Relaxed surfaces of CoFe2 (P-3m1)

Miller indices refer to the conventional cell with roughly a = 4.0 Å, c = 7.4 Å. A slab's termination, or an adsorbate's site, needn't be the most stable one. Unless it was free, the lattice is the bulk crystal's, which may come from another functional.

A (01-13) slab (18 Co and 36 Fe atoms, net moment 133.6 μB), relaxed in r2SCAN:
54
Lattice="4.0108 0 0 -2.0054 12.787 0 0 0 24.2525" pbc="T T F"
Fe 0 0.024 7.03
Fe 2.005 1.403 7.119
Fe 0 2.927 7.082
Fe 0 5.728 7.104
Fe 0 8.545 7.108
Fe 0 11.327 7.12
Co 2.005 4.3 7.176
Co 2.005 7.137 7.166
Co 2.005 9.96 7.19
Co 2.005 0.005 9.099
Fe 0 1.419 9.105
Fe 2.005 2.866 9.08
Fe 0 4.26 9.132
Fe 2.005 5.719 9.089
Co 0 7.124 9.108
Fe 2.005 8.537 9.102
Co 0 9.955 9.112
Fe 2.005 11.383 9.09
Co 0 0.007 11.113
Fe 2.005 1.42 11.125
Co 0 2.831 11.129
Fe 2.005 4.244 11.148
Fe 0 5.697 11.104
Fe 0 8.542 11.105
Co 2.005 9.96 11.112
Fe 0 11.375 11.113
Fe 2.005 7.085 11.153
Co 2.005 0 13.124
Fe 0 1.41 13.127
Co 2.005 2.824 13.139
Fe 0 4.243 13.139
Co 2.005 5.658 13.141
Fe 0 7.075 13.147
Fe 2.005 8.532 13.1
Fe 0 9.921 13.149
Fe 2.005 11.374 13.104
Fe 2.005 1.412 15.148
Co 0 5.662 15.141
Co 0 8.493 15.145
Fe 0 11.358 15.12
Co 0 2.825 15.153
Fe 2.005 4.235 15.163
Fe 2.005 7.08 15.151
Fe 2.005 9.899 15.163
Fe 2.005 12.751 15.172
Fe 0 1.428 17.134
Fe 0 4.291 17.132
Co 2.005 5.658 17.063
Fe 0 7.073 17.145
Co 2.005 8.481 17.087
Fe 0 9.89 17.149
Co 2.005 11.317 17.077
Fe 2.005 2.806 17.223
Fe 0 12.691 17.171

A (01-12) slab (15 Co and 30 Fe atoms, net moment 112.1 μB), relaxed in r2SCAN:
45
Lattice="4.0108 0 0 0 10.1578 0 0 0 26.4898" pbc="T T F"
Fe 0 4.494 7.213
Fe 2.005 6.144 7.343
Co 0 7.41 7.711
Fe 2.005 8.834 7.915
Co 0 0.012 8.265
Fe 2.005 1.415 8.444
Co 0 2.758 8.813
Fe 2.005 4.129 8.91
Fe 0 5.583 9.264
Fe 2.005 6.954 9.607
Fe 0 8.389 9.864
Co 2.005 9.77 10.152
Fe 0 0.984 10.43
Co 2.005 2.381 10.698
Fe 0 3.769 10.994
Co 2.005 5.15 11.263
Fe 0 6.532 11.575
Fe 2.005 7.97 11.824
Fe 0 9.319 12.149
Fe 2.005 0.601 12.385
Co 0 1.982 12.68
Fe 2.005 3.37 12.958
Co 0 4.751 13.245
Fe 2.005 6.132 13.532
Co 0 7.52 13.809
Fe 2.005 8.901 14.105
Fe 0 0.183 14.341
Fe 2.005 1.532 14.665
Fe 0 2.97 14.915
Co 2.005 4.352 15.227
Fe 0 5.733 15.495
Co 2.005 7.121 15.792
Fe 0 8.518 16.06
Co 2.005 9.889 16.338
Fe 0 1.113 16.626
Fe 2.005 2.548 16.883
Fe 0 3.919 17.226
Fe 2.005 5.373 17.58
Co 0 6.744 17.677
Fe 2.005 8.088 18.046
Co 0 9.491 18.225
Fe 2.005 0.668 18.575
Co 0 2.092 18.779
Fe 2.005 3.358 19.147
Fe 0 5.008 19.277
